Relaxed structures from a DFT study of the reaction O-H* + O-SiPh(OMe)2* → (O)2SiPh(OMe)* + MeOH (later ligand exchange; following O-H* + SiPh(OMe)3 → O-SiPh(OMe)2* + MeOH; the grafted Si is bonded to one O of the surface) on amorphous SiO2 with 4.1 OH per nm²

They can include metastable forms and reference structures, such as a clean host or a free molecule. Learned potentials proposed many of the starting structures, and made any amorphous part.

A slab (C7H18O61Si30), relaxed in r2SCAN+rVV10 with the first 34 atoms held:
116
Lattice="12.0481 0 0 -0.1842 12.0409 0 0 0 27.5" pbc="T T F"
H 6.495 8.504 6
H 1.397 2.37 6.221
H 5.891 4.253 6.189
H 11.44 11.547 6.236
O 0.269 11.59 6.618
O 0.771 2.226 6.933
O 8.161 3.645 7.092
H 10.634 4.226 7.212
Si 6.606 3.958 7.436
Si 6.571 8.685 7.449
Si 0.771 0.764 7.654
O 7.192 10.182 7.744
H 2.94 4.14 7.884
Si 9.444 3.98 8.027
O 5.941 2.668 8.148
O 7.549 7.546 8.092
O 5.076 8.57 8.086
O 2.237 0.405 8.21
O 6.488 5.182 8.481
O 9.145 0.083 8.704
O 11.695 0.874 8.784
O 9.067 5.368 8.81
O 3.884 10.753 8.875
O 9.703 2.679 8.951
Si 7.654 6.183 8.968
Si 7.948 10.878 9
Si 3.326 0.06 9.346
Si 10.2 1.178 9.301
Si 4.285 9.267 9.312
O 8.806 9.659 9.647
O 2.968 8.441 9.835
O 6.863 11.426 10.101
O 5.329 9.28 10.562
O 2.308 11.819 10.685
Si 3.039 4.296 9.309
O 3.094 5.895 9.379
O 4.464 1.162 9.65
Si 5.354 2.509 9.659
O 4.392 3.747 9.991
O 1.825 3.586 10.112
O 7.341 6.412 10.543
Si 2.864 6.993 10.506
O 6.495 2.585 10.806
O 10.321 1.113 10.899
O 1.377 6.699 11.089
Si 9.145 9.508 11.261
O 11.709 3.318 11.414
O 4.117 7.003 11.549
O 8.964 3.233 11.647
Si 1.278 3.302 11.609
O 8.987 7.98 11.734
Si 7.047 11.509 11.708
Si 10.396 2.466 11.795
O 10.548 10.118 11.753
Si 4.946 8.373 11.896
Si 7.577 2.448 11.996
Si 7.659 7.071 11.982
Si 1.983 0.256 12.143
O 7.925 0.868 12.089
O 8.063 10.342 12.119
O 1.885 1.896 12.19
O 0.32 11.749 12.418
O 6.381 7.954 12.493
O 1.682 4.565 12.576
Si 1.124 6.106 12.575
O 5.771 11.341 12.689
O 3.953 9.22 12.839
Si 11.334 10.701 13.049
O 11.651 6.085 13.139
O 7.963 6.048 13.192
O 10.601 2.04 13.31
O 2.719 11.568 13.273
O 7.11 2.833 13.497
O 1.852 7.254 13.475
O -0.034 9.38 13.711
Si 3.315 10.205 13.951
O 10.483 11.58 14.175
Si 5.875 11.294 14.338
Si 1.058 8.364 14.382
Si 10.285 1.104 14.562
Si 11.292 6.198 14.736
H 7.995 10.675 14.693
Si 8.247 6.393 14.771
O 7.101 10.347 14.846
O 6.172 0.754 14.868
O 8.716 1.178 14.944
Si 7.258 1.943 14.873
O 9.817 6.783 14.913
O 2.231 9.386 14.856
O 4.523 10.647 14.921
H 7.21 8.443 15.012
O 11.454 4.695 15.336
O 0.232 7.36 15.385
O 7.294 7.54 15.351
O 11.149 1.864 15.721
O 8.032 5.079 15.696
H 7.122 3.77 16.062
O 6.939 2.814 16.171
H 8.793 4.754 16.222
Si 11.35 3.389 16.331
O 9.966 3.767 17.141
C 0.832 3.322 17.345
H 0.972 1.174 17.382
H 1.024 5.47 17.476
C 1.425 2.105 17.702
H 9.186 1.941 17.778
C 1.452 4.512 17.753
C 9.448 2.921 18.178
C 2.6 2.078 18.443
C 2.626 4.485 18.491
H 8.548 3.39 18.569
H 3.053 1.129 18.702
C 3.202 3.266 18.834
H 3.1 5.413 18.788
H 10.186 2.815 18.976
H 4.128 3.244 19.397
